Relaxed point defects in KPrMo2O8 (I-4)

Each is one defect in a periodic cell, named by the atoms that it adds and removes. Nearby atoms may have rearranged, and its site needn't be the most stable one. Unless it was free, the lattice is the bulk crystal's, which may come from another functional.

O in place of one Mo atom (K5Mo9O41Pr5, charge -1, atomic moments summing to 0.8 μB), loosely relaxed in r2SCAN:
60
Lattice="8.1176 2.7059 -5.9611 -2.7059 8.1176 -5.9611 8.1176 2.7059 5.9611" pbc="T T T"
O 6.722 9.095 -9.819
Mo 5.449 8.215 -8.952
Pr 8.147 10.953 -8.865
O 4.534 9.474 -8.096
O 6.243 6.951 -7.999
O 3.346 6.806 -6.967
O 8.778 6.811 -7.025
O 7.447 9.425 -7
O 2.006 9.382 -6.917
Mo 8.108 8.106 -6.007
K 10.84 10.827 -5.973
K 5.441 5.32 -5.913
Mo 2.679 8.071 -5.925
K 5.393 10.747 -5.936
O 12.823 12.539 -5.65
O 6.823 7.42 -5.005
O 4.019 8.704 -4.979
O 9.378 8.744 -4.958
O 1.396 7.454 -4.858
O 9.301 4.025 -4.34
O 1.412 4.572 -3.893
O 3.929 6.215 -3.893
O 6.863 9.953 -3.911
O 12.314 10.09 -3.916
O 9.488 6.239 -3.77
O 9.331 11.606 -3.799
O 6.775 4.301 -3.727
Mo 8.179 5.197 -3.014
Mo 2.658 5.403 -2.965
Pr 5.438 8.045 -3.024
Pr 10.793 8.107 -2.947
Mo 8.029 10.806 -2.892
Pr 5.269 2.718 -2.835
O 7.311 6.591 -2.284
O 3.649 9.448 -2.228
O 12.624 6.779 -2.137
O 3.493 4.155 -2.017
O 1.855 6.666 -2.031
O 8.936 9.561 -2.001
O 8.946 4.254 -1.747
O 14.967 6.564 -1.573
O 6.283 9.616 -1.266
O 4.817 6.689 -1.039
O 5.999 4.087 -0.935
O 11.521 4.159 -0.939
O 10.188 6.748 -0.899
O 5.549 10.465 -0.44
K 8.054 8.094 0.003
K 2.702 2.697 0.052
Mo 5.388 5.418 0.055
Mo 10.789 5.414 0.081
O 4.008 4.867 1.004
O 9.497 4.726 1.081
O 12.084 6.038 1.136
O 6.664 6.129 1.078
O 6.516 3.564 1.806
O 4.19 1.919 2.248
Pr 8.037 5.382 2.978
Mo 5.544 2.789 3.053
O 9.91 4.038 3.887

O in place of one Mo atom (K5Mo9O41Pr5, charge -3, atomic moments summing to 0.9 μB), loosely relaxed in r2SCAN:
60
Lattice="8.1176 2.7059 -5.9611 -2.7059 8.1176 -5.9611 8.1176 2.7059 5.9611" pbc="T T T"
O 4.194 10.313 -10.862
O 6.756 9.013 -9.833
Pr 8.116 10.925 -9.07
Mo 5.462 8.129 -8.992
O 6.282 6.884 -8.016
O 4.579 9.317 -8.047
O 3.261 6.772 -7.1
O 7.434 9.539 -7.089
O 2.158 9.532 -6.98
Mo 8.188 8.189 -6.216
Mo 2.699 8.118 -6.058
K 5.278 5.404 -5.979
K 10.864 10.832 -5.978
K 5.355 10.728 -5.901
O 6.932 7.399 -5.32
O 1.353 7.53 -5.033
O 4.048 8.604 -5.046
O 9.4 8.693 -5.024
O 9.133 11.64 -4.22
O 12.424 10.034 -4.075
O 3.68 6.219 -3.988
O 1.384 4.501 -3.917
O 6.823 9.849 -3.875
O 6.151 5.199 -3.451
O 9.916 5.247 -3.267
Pr 6.01 7.46 -3.06
Mo 8.007 10.899 -3.091
Pr 5.727 3.16 -2.916
O 8.61 4.982 -2.861
Mo 2.589 5.382 -2.948
Pr 10.3 7.895 -2.8
O 8.125 7.426 -2.554
O 8.483 3.63 -2.531
O 12.502 6.764 -2.107
O 3.58 4.22 -2.045
O 1.775 6.709 -2.046
O 8.998 9.914 -2.036
O 3.427 9.888 -1.751
O 0.847 4.211 -1.246
O 5.964 9.471 -1.124
O 11.358 4.116 -1.023
O 4.841 6.658 -0.957
O 15.541 6.831 -1.031
O 6.02 4.138 -0.659
O 10.198 6.629 -0.684
K 2.747 2.703 -0.012
K 8.077 8.172 -0.032
Mo 10.847 5.284 0.22
Mo 5.323 5.457 0.255
O 1.363 0.576 0.757
O 9.442 4.614 1.116
O 12.186 5.989 1.146
O 3.957 4.786 1.177
O 6.689 6.177 1.156
O 4.292 1.815 2.066
O 6.649 3.618 2.133
Pr 8.082 5.431 2.984
Mo 5.357 2.817 3.065
O 9.906 4.054 3.828
Mo 8.092 2.708 5.806

O in place of one Mo atom (K5Mo9O41Pr5, charge -5, atomic moments summing to 0.8 μB), loosely relaxed in r2SCAN:
60
Lattice="8.1176 2.7059 -5.9611 -2.7059 8.1176 -5.9611 8.1176 2.7059 5.9611" pbc="T T T"
O 4.222 9.618 -10.218
O 6.79 9.153 -9.716
Mo 5.242 8.409 -9.12
Pr 8.109 11.047 -8.92
O 6.217 7.012 -8.287
O 4.512 9.22 -7.702
O 8.778 6.868 -7.049
O 1.946 9.375 -6.964
O 7.515 9.548 -6.973
O 3.306 6.734 -6.874
K 5.494 5.353 -6.05
Mo 2.707 8.11 -5.956
Mo 8.152 8.197 -6.041
K 10.995 10.927 -5.961
K 5.454 10.8 -5.905
O 6.799 7.55 -5.093
O 4.031 8.731 -4.979
O 9.413 8.884 -5.025
O 1.427 7.512 -4.876
O 9.277 3.996 -4.239
O 1.433 4.594 -3.879
O 3.952 6.181 -3.932
O 9.363 6.506 -3.861
O 6.711 4.477 -3.773
O 12.232 9.811 -3.841
O 6.757 10.016 -3.752
O 9.259 11.608 -3.831
Mo 8.274 5.192 -3.141
Pr 5.477 7.941 -3.06
Pr 5.462 2.6 -2.965
Pr 10.818 8.129 -2.974
Mo 2.702 5.384 -2.947
Mo 7.988 10.883 -2.816
O 7.308 6.595 -2.322
O 3.7 9.433 -2.271
O 1.847 1.541 -2.139
O 12.495 6.719 -2.123
O 3.506 4.114 -2.027
O 1.908 6.656 -2.015
O 8.972 9.604 -2.016
O 8.992 4.368 -1.723
O 4.724 6.564 -1.14
O 6.043 3.998 -1.012
O 5.973 9.134 -0.99
O 6.696 10.269 -0.958
O 11.526 4.135 -0.891
O 10.161 6.778 -0.87
Mo 5.382 5.321 -0.045
K 8.118 8.133 0.048
K 2.637 2.648 0.113
Mo 10.781 5.429 0.068
O 4.016 4.748 0.904
O 6.671 6.116 0.882
O 9.479 4.772 1.075
O 12.085 6.062 1.109
O 6.459 3.642 1.72
O 4.26 1.938 2.31
Pr 7.884 5.45 2.954
Mo 5.661 2.88 3.125
O 6.897 3.875 4.243

K in place of one O atom (K6Mo10O39Pr5, charge +1), loosely relaxed in r2SCAN:
60
Lattice="8.1176 2.7059 -5.9611 -2.7059 8.1176 -5.9611 8.1176 2.7059 5.9611" pbc="T T T"
Mo 5.399 10.612 -11.682
O 6.491 9.001 -10.066
Mo 5.275 8.113 -9.052
Pr 7.845 10.687 -8.867
O 6.192 6.908 -8.154
O 4.49 9.311 -8.031
O 8.743 6.962 -7.068
O 3.227 6.761 -6.997
O 7.233 9.393 -6.983
O 1.96 9.458 -6.982
O 7.635 4.128 -6.763
Mo 2.638 8.12 -6.029
Mo 8.031 8.159 -5.982
K 10.757 10.811 -6.032
K 5.309 5.53 -5.934
O 3.951 8.784 -5.07
O 6.845 7.357 -4.958
O 9.293 8.848 -4.945
O 1.335 7.759 -4.845
O 12.164 12.672 -4.748
O 9.204 3.595 -4.623
O 1.436 4.736 -3.995
O 6.837 9.919 -3.98
O 9.352 11.618 -3.965
O 6.721 4.508 -3.885
O 9.479 6.22 -3.907
O 3.915 6.356 -3.873
O 12.131 9.913 -3.926
Mo 8.134 5.3 -3.125
Mo 8.061 10.822 -3.069
Pr 5.299 2.715 -2.994
Mo 2.651 5.508 -2.973
Pr 5.464 8.057 -3.012
Pr 10.644 8.172 -3.041
O 7.332 6.6 -2.219
O 3.606 9.324 -2.226
O 3.439 4.191 -2.089
O 8.888 9.612 -2.065
O 8.853 4.154 -2.001
O 1.733 6.699 -2.048
O 12.97 6.335 -1.692
O 11.432 4.08 -1.187
O 4.719 6.685 -1.065
O 10.269 6.75 -1.128
O 6.175 9.61 -1.004
O 5.934 4.055 -0.946
K 2.41 2.649 -0.159
Mo 10.885 5.421 -0.135
K 8.115 8.036 -0.097
Mo 5.301 5.395 0
K 8.016 2.796 0.084
O 9.552 4.867 0.883
O 4.009 4.711 1.034
O 6.616 6.003 1.017
O 12.12 6.033 0.986
K 4.602 2.35 1.866
O 7.146 3.559 2.549
Pr 8.225 5.601 2.88
O 9.943 4.038 3.699
Mo 6.476 2.965 4.125

K in place of one O atom (K6Mo10O39Pr5, charge +3), loosely relaxed in r2SCAN:
60
Lattice="8.1176 2.7059 -5.9611 -2.7059 8.1176 -5.9611 8.1176 2.7059 5.9611" pbc="T T T"
Mo 5.418 10.77 -11.485
O 4.24 9.877 -10.547
O 6.635 8.855 -9.831
Mo 5.295 8.03 -8.945
Pr 7.983 10.512 -8.712
O 6.138 6.73 -8.105
O 4.477 9.21 -7.918
O 8.655 6.904 -7.059
O 3.176 6.796 -6.974
O 7.22 9.328 -6.865
O 1.966 9.52 -6.864
Mo 2.701 8.167 -5.959
K 10.785 10.863 -5.966
K 5.268 5.544 -5.913
Mo 8.036 8.089 -5.896
O 4.051 8.782 -5.009
O 9.345 8.78 -4.932
O 9.557 3.33 -4.761
O 6.894 7.274 -4.821
O 1.469 7.724 -4.741
O 7.074 4.333 -4.097
O 1.532 4.84 -4.062
O 6.803 9.934 -3.996
O 9.54 6.144 -3.883
O 12.163 9.907 -3.917
O 9.313 11.697 -3.879
O 4.022 6.375 -3.844
Mo 8.176 5.33 -3.069
Mo 7.971 10.886 -3.058
Mo 2.745 5.532 -2.978
Pr 5.453 8.101 -3.021
Pr 10.703 8.206 -3.015
Pr 5.344 2.652 -2.937
O 3.419 9.559 -2.304
O 3.466 4.113 -2.214
O 7.272 6.554 -2.177
O 12.802 6.644 -2.194
O 8.769 9.669 -2.068
O 8.937 4.122 -2.05
O 1.816 6.633 -1.947
O 11.49 4.116 -1.227
O 5.986 4.139 -1.096
O 4.655 6.703 -1.115
O 10.266 6.738 -1.099
O 5.898 9.669 -0.821
O 15.321 6.569 -0.734
K 2.423 2.75 -0.305
Mo 5.327 5.423 -0.076
Mo 10.911 5.408 -0.133
K 8.098 8.165 -0.1
K 8.004 2.815 0.031
O 12.285 5.972 0.838
O 4.071 4.696 0.95
O 9.626 4.838 0.944
O 6.641 6.073 0.925
K 3.99 2.241 1.925
O 7.066 3.713 2.362
Pr 8.264 5.799 2.723
O 9.709 4.006 3.744
Mo 6.248 3.176 3.788

K in place of one O atom (K6Mo10O39Pr5, charge +2, atomic moments summing to 0.9 μB), loosely relaxed in r2SCAN:
60
Lattice="8.1176 2.7059 -5.9611 -2.7059 8.1176 -5.9611 8.1176 2.7059 5.9611" pbc="T T T"
Mo 5.685 10.437 -11.423
O 6.565 9.092 -10.053
Mo 5.179 8.197 -9.101
Pr 7.984 10.634 -8.757
O 6.201 6.984 -8.327
O 4.461 9.234 -7.888
O 8.603 6.889 -7.061
O 3.212 6.74 -6.96
O 7.272 9.41 -6.897
O 1.942 9.471 -6.933
K 5.375 5.563 -5.966
Mo 2.674 8.13 -6.006
K 10.765 10.844 -5.977
Mo 8.031 8.131 -5.93
O 3.975 8.795 -5.023
O 9.362 8.762 -4.96
O 6.85 7.371 -4.866
O 1.423 7.7 -4.798
O 9.516 3.498 -4.709
O 12.328 12.479 -4.512
O 1.521 4.796 -4.057
O 6.831 9.94 -3.972
O 6.863 4.481 -3.895
O 9.46 6.169 -3.877
O 4.012 6.351 -3.879
O 12.044 9.909 -3.874
O 9.275 11.722 -3.932
Pr 5.35 2.685 -2.998
Mo 8.132 5.337 -3.004
Mo 2.735 5.524 -2.995
Pr 5.453 8.092 -2.993
Pr 10.693 8.146 -3.009
Mo 7.998 10.887 -3.039
O 3.445 9.47 -2.27
O 3.448 4.131 -2.178
O 7.284 6.611 -2.109
O 12.856 6.615 -2.081
O 8.86 9.677 -2.079
O 8.908 4.115 -1.994
O 1.797 6.651 -2.002
O 11.516 4.137 -1.212
O 4.616 6.657 -1.131
O 10.225 6.713 -1.113
O 5.968 4.09 -1.035
O 6 9.444 -0.945
O 15.367 6.306 -0.593
K 2.383 2.746 -0.242
Mo 5.313 5.413 -0.074
Mo 10.898 5.417 -0.125
K 8.177 8.129 -0.116
K 8.005 2.795 0.08
O 9.601 4.835 0.928
O 12.224 6.047 0.864
O 6.623 6.088 0.911
O 4.059 4.719 0.983
K 4.306 2.289 1.789
O 7.093 3.682 2.472
Pr 8.239 5.76 2.731
O 9.749 4.015 3.759
Mo 6.294 3.086 3.923

K in place of one Pr atom (K6Mo10O40Pr4, charge -2), relaxed in r2SCAN:
60
Lattice="8.1176 2.7059 -5.9611 -2.7059 8.1176 -5.9611 8.1176 2.7059 5.9611" pbc="T T T"
Mo 5.444 10.701 -11.815
O 6.71 8.956 -9.83
Mo 5.366 8.208 -8.916
Pr 8.123 10.8 -8.939
O 4.552 9.507 -8.018
O 6.148 7.117 -7.836
O 3.384 6.839 -6.981
O 2.031 9.4 -6.981
O 7.471 9.552 -6.895
O 8.829 7.042 -6.847
K 5.503 5.426 -5.997
Mo 2.706 8.119 -5.963
K 10.826 10.825 -5.961
Mo 8.086 8.244 -5.854
O 9.428 3.358 -4.875
O 1.425 7.444 -4.945
O 6.808 7.469 -4.875
O 3.985 8.795 -4.942
O 9.342 8.936 -4.782
O 12.304 12.716 -4.784
O 1.699 4.681 -4.08
O 6.886 4.54 -3.902
O 4.093 6.272 -3.904
O 9.353 6.285 -3.903
O 6.821 9.988 -3.871
O 12.235 9.974 -3.818
O 9.416 11.674 -3.822
Pr 5.387 2.703 -2.984
Mo 8.119 5.413 -2.981
Mo 2.794 5.46 -3.004
Pr 5.408 8.145 -2.977
Pr 10.849 8.124 -2.984
Mo 8.166 10.736 -2.958
O 3.544 4.115 -2.091
O 8.993 4.181 -2.058
O 7.247 6.647 -2.06
O 1.859 6.712 -2.141
O 12.696 6.712 -2.094
O 8.98 9.439 -2.057
O 3.557 9.53 -2.141
O 11.641 4.187 -1.176
O 4.598 6.639 -1.177
O 6.064 4.105 -1.087
O 10.175 6.723 -1.086
O 15.527 6.494 -0.886
O 6.06 9.394 -0.934
Mo 5.29 5.382 -0.107
Mo 10.949 5.445 -0.107
K 2.617 2.695 -0.037
K 8.106 2.797 0.036
K 8.131 8.03 0.034
O 9.744 4.704 0.886
O 3.981 4.767 0.933
O 6.492 6.124 0.886
O 12.254 6.062 0.935
O 6.416 3.44 1.874
O 4.024 1.847 2.057
Mo 5.325 2.66 2.955
K 8.117 5.413 2.978
O 10.092 3.713 4.08

Pr in place of one O atom (K5Mo10O39Pr6, charge +1, atomic moments summing to 1.8 μB), loosely relaxed in r2SCAN:
60
Lattice="8.1176 2.7059 -5.9611 -2.7059 8.1176 -5.9611 8.1176 2.7059 5.9611" pbc="T T T"
O 6.848 9.647 -9.916
Mo 5.707 8.469 -9.079
Pr 8.476 10.874 -8.609
O 6.509 7.14 -8.219
O 4.548 9.419 -8.131
O 3.357 6.816 -7.01
O 1.952 9.342 -6.892
O 7.478 9.426 -6.881
O 8.875 6.904 -6.827
Pr -0.761 8.205 -6.275
K 5.515 5.357 -5.993
Mo 2.705 8.064 -5.935
K 10.876 10.472 -5.871
Mo 8.072 8.117 -5.844
O 6.769 7.334 -4.967
O 3.981 8.764 -4.975
O 1.303 7.477 -4.938
O 3.824 3.56 -4.775
O 9.19 8.874 -4.632
O 12.919 10.399 -4.347
O 3.89 6.258 -4.042
O 6.706 9.887 -3.96
O 1.354 4.526 -3.866
O 9.383 6.118 -3.95
O 9.64 11.591 -3.92
O 6.931 4.403 -3.747
Mo 8.177 10.711 -3.341
Mo 2.722 5.337 -3.079
Pr 5.439 8.021 -3.016
Pr 5.323 2.641 -2.938
Mo 8.196 5.295 -2.914
Pr 10.643 8.071 -2.795
O 3.529 9.299 -2.197
O 3.561 4.13 -2.131
O 7.359 6.583 -2.054
O 12.58 6.866 -2.071
O 9.136 4.08 -2.012
O 1.973 6.557 -2.035
O 8.756 9.618 -1.911
O 4.879 6.636 -1.057
O 5.903 9.401 -1.089
O 10.061 6.594 -0.989
O -0.157 1.263 -0.805
O 5.829 3.997 -0.771
O 11.769 4.234 -0.843
Mo 15.093 5.036 -0.732
K 8.018 2.725 0.007
K 2.982 3.066 0.092
Mo 10.845 5.415 0.098
Mo 5.424 5.455 0.137
K 8.055 7.9 0.058
O 14.357 4.895 0.829
O 6.869 5.909 1.049
O 9.641 4.582 1.081
O 4.028 5.102 1.211
O 4.058 1.876 2.251
O 6.729 3.551 2.25
Mo 5.383 2.834 3.111
Pr 8.229 5.339 3.094
O 10.195 4.02 3.682

Pr in place of one O atom (K5Mo10O39Pr6, charge +3), loosely relaxed in r2SCAN:
60
Lattice="8.1176 2.7059 -5.9611 -2.7059 8.1176 -5.9611 8.1176 2.7059 5.9611" pbc="T T T"
O 6.682 9.516 -10.01
Mo 5.548 8.373 -9.07
Pr 8.415 10.84 -8.559
O 6.445 7.178 -8.136
O 4.609 9.462 -8.07
O 3.196 6.835 -7.018
O 8.819 6.793 -6.92
O 2.002 9.46 -6.923
O 7.666 3.975 -6.772
O 7.61 9.441 -6.799
K 5.431 5.474 -6.005
Mo 2.638 8.134 -5.952
Pr -0.887 8.263 -5.978
Mo 8.142 8.035 -5.86
K 10.796 10.419 -5.874
K 5.398 10.785 -5.926
O 11.635 12.827 -5.191
O 3.943 8.75 -4.978
O 6.807 7.345 -4.943
O 1.198 7.59 -4.946
O 3.924 3.522 -4.807
O 9.389 8.58 -4.711
O 3.904 6.278 -4.033
O 6.891 9.922 -3.961
O 12.466 10.15 -3.95
O 1.423 4.49 -3.92
O 9.467 5.94 -3.944
O 9.505 11.565 -3.873
O 7.048 4.332 -3.831
Mo 2.757 5.328 -3.088
Mo 8.03 10.973 -3.134
Pr 5.432 2.709 -2.96
Pr 5.473 7.986 -3.046
Mo 8.23 5.254 -2.898
Pr 10.892 8.044 -2.914
O 3.534 9.284 -2.213
O 3.667 4.16 -2.14
O 1.965 6.527 -2.067
O 7.39 6.615 -2.124
O 12.722 6.863 -2.117
O 9.147 4.049 -1.949
O 8.547 9.939 -1.771
O 5.837 9.531 -1.104
O 6.122 4.13 -0.974
O 10.171 6.565 -0.997
O 4.88 6.714 -1.041
O 11.794 4.222 -0.843
Mo 15.047 5.056 -0.776
K 2.935 3.088 -0.001
Mo 5.528 5.463 0.019
K 8.203 7.936 -0.036
Mo 10.884 5.39 0.126
O 4.228 4.905 1.1
O 6.827 6.096 1.051
O 9.73 4.533 1.213
O 4.023 1.904 2.231
O 6.76 3.499 2.178
Mo 5.403 2.773 3.021
Pr 8.097 5.484 3.017
O 9.971 4.123 3.879

Pr in place of one O atom (K5Mo10O39Pr6, charge -1, atomic moments summing to 1.8 μB), loosely relaxed in r2SCAN:
60
Lattice="8.1176 2.7059 -5.9611 -2.7059 8.1176 -5.9611 8.1176 2.7059 5.9611" pbc="T T T"
O 4.261 9.885 -10.384
O 6.807 9.075 -9.812
Mo 5.438 8.225 -8.976
Pr 8.248 10.757 -8.809
O 6.308 6.96 -8.099
O 4.588 9.262 -7.822
O 3.341 6.746 -6.952
O 8.774 6.923 -6.928
O 7.395 9.448 -6.933
O 2.008 9.286 -6.821
Pr -0.144 8.124 -6.519
K 5.385 5.464 -6.013
Mo 8.056 8.17 -5.905
K 10.967 10.825 -5.916
Mo 2.936 8.021 -5.755
Mo 7.753 2.868 -5.691
O 6.796 7.438 -4.904
O 9.265 8.959 -4.852
O 1.416 7.352 -4.793
O 3.996 9.01 -4.691
O 6.921 4.346 -4.156
O 9.398 6.297 -3.967
O 3.894 6.425 -4.028
O 1.43 4.555 -3.871
O 6.608 9.999 -3.923
O 9.622 11.651 -3.894
O 12.335 9.937 -3.843
Mo 8.13 10.787 -3.367
Mo 8.136 5.303 -3.205
Mo 2.706 5.486 -3.074
Pr 10.765 8.199 -2.927
Pr 5.432 8.282 -2.862
Pr 5.378 2.534 -2.84
O 8.985 4.086 -2.253
O 3.629 4.29 -2.177
O 7.22 6.456 -2.241
O 8.788 9.335 -2.204
O 12.638 6.631 -2.071
O 3.416 9.557 -2.06
O 1.919 6.645 -1.985
O 5.997 4.071 -0.955
O 11.56 4.091 -0.989
O 10.186 6.649 -1.01
O 4.849 6.723 -0.977
O 15.526 6.821 -0.974
O 5.931 9.656 -0.84
K 2.748 3.014 -0.07
K 8.079 2.81 -0.015
Mo 10.911 5.402 0.015
K 8.092 7.801 -0.028
Mo 5.415 5.402 0.052
O 9.634 4.695 1.015
O 4.081 4.819 1.063
O 6.748 5.99 1.056
O 12.165 6.1 1.052
O 3.996 1.884 2.04
O 6.61 3.581 2.099
Mo 5.332 2.684 2.934
Pr 8.15 5.349 3.046
O 10.089 4.164 3.657

Pr in place of one O atom (K5Mo10O39Pr6, charge +2, atomic moments summing to 0.9 μB), loosely relaxed in r2SCAN:
60
Lattice="8.1176 2.7059 -5.9611 -2.7059 8.1176 -5.9611 8.1176 2.7059 5.9611" pbc="T T T"
O 6.694 9.481 -9.983
Mo 5.551 8.353 -9.056
Pr 8.432 10.856 -8.598
O 6.445 7.165 -8.109
O 4.613 9.452 -8.067
O 3.185 6.818 -7.006
O 2.036 9.476 -6.96
O 8.842 6.814 -6.902
O 7.734 3.973 -6.81
O 7.622 9.452 -6.807
Mo 12.281 13.109 -6.73
K 5.483 5.427 -5.98
Mo 2.608 8.136 -5.971
Pr -1.083 8.271 -6.011
Mo 8.15 8.056 -5.853
K 10.811 10.432 -5.878
K 5.407 10.772 -5.931
O 11.668 12.848 -5.117
O 1.163 7.637 -4.968
O 3.92 8.734 -4.992
O 6.808 7.363 -4.946
O 3.903 3.521 -4.795
O 9.387 8.619 -4.699
O 3.898 6.248 -4.032
O 6.9 9.932 -3.96
O 1.411 4.483 -3.889
O 9.458 5.996 -3.926
O 12.471 10.127 -3.942
O 9.53 11.558 -3.888
O 7.048 4.372 -3.818
Mo 2.753 5.314 -3.071
Mo 8.074 10.944 -3.124
Pr 5.432 2.713 -2.963
Pr 5.455 8.002 -3.048
Mo 8.235 5.281 -2.881
Pr 10.897 8.038 -2.905
O 3.518 9.277 -2.281
O 3.662 4.152 -2.113
O 1.969 6.54 -2.071
O 7.388 6.624 -2.092
O 12.742 6.91 -2.124
O 9.154 4.054 -1.961
O 8.592 9.913 -1.777
O 5.85 9.469 -1.159
O 6.14 4.13 -0.97
O 10.159 6.571 -1.009
O 4.87 6.693 -1.047
O 11.788 4.216 -0.835
K 2.937 3.025 0.018
Mo 5.527 5.457 0.025
K 8.2 7.964 -0.007
Mo 10.874 5.391 0.118
O 4.211 4.894 1.08
O 6.811 6.108 1.067
O 9.703 4.551 1.175
O 6.768 3.521 2.135
O 3.997 1.931 2.265
Mo 5.416 2.804 3.006
Pr 8.085 5.428 3.065
O 10.044 4.14 3.835

Pr in place of one O atom (K5Mo10O39Pr6, charge +4, atomic moments summing to 0.9 μB), loosely relaxed in r2SCAN:
60
Lattice="8.1176 2.7059 -5.9611 -2.7059 8.1176 -5.9611 8.1176 2.7059 5.9611" pbc="T T T"
O 6.685 9.566 -10.002
Mo 5.542 8.394 -9.093
Pr 8.375 10.816 -8.535
O 6.451 7.198 -8.175
O 4.586 9.441 -8.064
O 3.217 6.853 -7.013
O 8.781 6.793 -6.927
O 1.948 9.441 -6.879
O 7.605 3.939 -6.772
O 7.613 9.448 -6.781
Mo 12.393 13.115 -6.681
K 5.436 5.473 -6.024
Pr -0.783 8.314 -5.951
Mo 8.125 8.028 -5.851
Mo 2.657 8.134 -5.927
K 10.757 10.407 -5.856
K 5.401 10.785 -5.935
O 11.752 12.772 -5.115
O 6.784 7.343 -4.941
O 1.234 7.552 -4.919
O 3.934 8.791 -4.933
O 9.379 8.548 -4.695
O 3.919 6.303 -4.056
O 9.469 5.905 -3.957
O 12.491 10.152 -3.994
O 1.44 4.5 -3.941
O 6.848 9.923 -3.931
O 9.487 11.566 -3.872
O 7.039 4.315 -3.818
Mo 2.76 5.357 -3.112
Mo 8.004 10.985 -3.138
Pr 5.485 7.953 -3.046
Pr 5.422 2.7 -2.929
Mo 8.226 5.245 -2.902
Pr 10.881 8.057 -2.902
O 3.668 4.185 -2.177
O 3.502 9.37 -2.182
O 1.97 6.545 -2.077
O 7.387 6.623 -2.147
O 12.743 6.757 -2.101
O 9.146 4.069 -1.923
O 8.527 9.952 -1.773
O 6.094 4.131 -0.952
O 10.21 6.584 -0.997
O 4.855 6.701 -1.016
O 5.85 9.515 -0.987
O 11.818 4.226 -0.888
K 8.213 7.936 -0.055
K 2.899 3.176 -0.046
Mo 10.909 5.383 0.11
Mo 5.519 5.46 0.05
O 6.851 6.098 1.029
O 12.091 6.197 1.122
O 9.753 4.535 1.204
O 4.267 4.862 1.188
O 4.023 1.923 2.075
O 6.707 3.51 2.113
Mo 5.354 2.751 2.907
Pr 8.112 5.517 2.983
O 9.938 4.121 3.891

Pr in place of one O atom (K5Mo10O39Pr6, charge -2, atomic moments summing to 0.9 μB), loosely relaxed in r2SCAN:
60
Lattice="8.1176 2.7059 -5.9611 -2.7059 8.1176 -5.9611 8.1176 2.7059 5.9611" pbc="T T T"
O 4.363 9.843 -10.313
O 6.853 9.051 -9.792
Mo 5.423 8.243 -8.999
Pr 8.249 10.77 -8.837
O 6.301 6.953 -8.143
O 4.577 9.214 -7.78
O 8.805 6.962 -6.957
O 7.409 9.479 -6.954
O 7.474 4.188 -6.852
O 3.326 6.733 -6.942
O 1.989 9.285 -6.813
Pr -0.206 8.095 -6.523
K 5.375 5.464 -6.002
Mo 8.07 8.203 -5.929
K 11.012 10.879 -5.899
Mo 2.918 8.03 -5.778
Mo 7.796 3.052 -5.512
O 6.768 7.492 -4.995
O 1.418 7.367 -4.817
O 9.24 9.02 -4.834
O 3.987 8.992 -4.692
O 6.738 4.27 -4.064
O 9.438 6.33 -3.967
O 3.882 6.411 -4.019
O 1.42 4.558 -3.872
O 6.603 10.019 -3.923
O 9.634 11.642 -3.878
O 12.33 9.914 -3.847
Mo 8.147 10.756 -3.36
Mo 8.171 5.216 -3.299
Mo 2.7 5.485 -3.06
Pr 5.405 2.532 -2.86
Pr 10.744 8.178 -2.936
Pr 5.464 8.294 -2.843
O 7.148 6.446 -2.454
O 9 4.03 -2.275
O 3.628 4.28 -2.17
O 8.769 9.298 -2.205
O 12.653 6.629 -2.068
O 3.407 9.542 -2.066
O 1.932 6.669 -1.981
O 11.565 4.094 -0.994
O 4.863 6.717 -0.963
O 10.185 6.652 -1.011
O 5.995 4.051 -0.938
O 5.871 9.73 -0.783
K 2.738 2.995 -0.069
K 8.071 7.772 -0.072
K 8.079 2.792 -0.017
Mo 10.9 5.396 0.01
Mo 5.416 5.386 0.059
O 9.615 4.694 1.003
O 6.761 5.967 1.049
O 4.087 4.787 1.073
O 12.145 6.084 1.054
O 4.013 1.894 2.033
O 6.656 3.576 2.134
Mo 5.349 2.68 2.934
Pr 8.162 5.36 3.054
O 10.092 4.149 3.638

Pr in place of one K atom (K4Mo10O40Pr6, charge +2), relaxed in r2SCAN:
60
Lattice="8.1176 2.7059 -5.9611 -2.7059 8.1176 -5.9611 8.1176 2.7059 5.9611" pbc="T T T"
O 6.67 8.958 -9.793
Pr 8.145 10.838 -8.966
Mo 5.405 8.161 -8.86
O 6.237 6.883 -7.981
O 4.615 9.484 -7.899
O 3.35 6.854 -7.002
O 8.76 6.892 -7.011
O 2.013 9.366 -7.012
O 7.328 9.505 -6.895
Mo 2.729 8.141 -5.968
Mo 8.09 8.139 -5.959
K 10.864 10.811 -5.985
K 5.401 5.366 -5.945
O 4.093 8.904 -5.031
O 9.408 3.345 -4.928
O 6.862 7.423 -4.918
O 1.481 7.471 -4.919
O 9.377 8.758 -4.924
O 12.236 12.885 -4.929
O 6.749 10.023 -4.031
O 1.488 4.499 -3.9
O 3.922 6.318 -3.903
O 9.35 11.644 -3.947
O 6.858 4.565 -3.833
O 9.406 6.156 -3.803
O 12.239 10.072 -3.803
Mo 8.071 10.814 -3.068
Pr 5.383 2.686 -3.003
Mo 2.705 5.409 -2.983
Pr 5.426 8.086 -2.963
Pr 10.823 8.115 -2.984
Mo 8.122 5.361 -2.9
O 12.781 6.698 -2.166
O 8.867 9.531 -2.163
O 3.616 4.192 -2.066
O 1.796 6.627 -2.066
O 3.549 9.562 -2.134
O 7.291 6.64 -2.021
O 8.913 4.039 -1.939
O 11.513 4.156 -1.05
O 4.767 6.631 -1.052
O 10.18 6.673 -1.041
O 15.594 6.703 -1.039
O 6.054 9.53 -1.041
O 6.197 4.017 -0.935
K 2.664 2.711 -0.024
Pr 8.115 2.704 -0.004
Mo 5.436 5.383 0
Mo 10.797 5.383 -0.008
K 8.125 8.154 0.017
Mo 5.411 10.821 -0.004
O 9.43 4.623 0.926
O 4.147 4.766 1.033
O 12.045 6.05 1.044
O 6.661 6.1 1.044
O 6.782 3.499 1.933
O 4.181 1.876 2.012
Mo 5.458 2.708 2.892
Pr 8.098 5.437 2.996
O 9.98 3.962 3.823
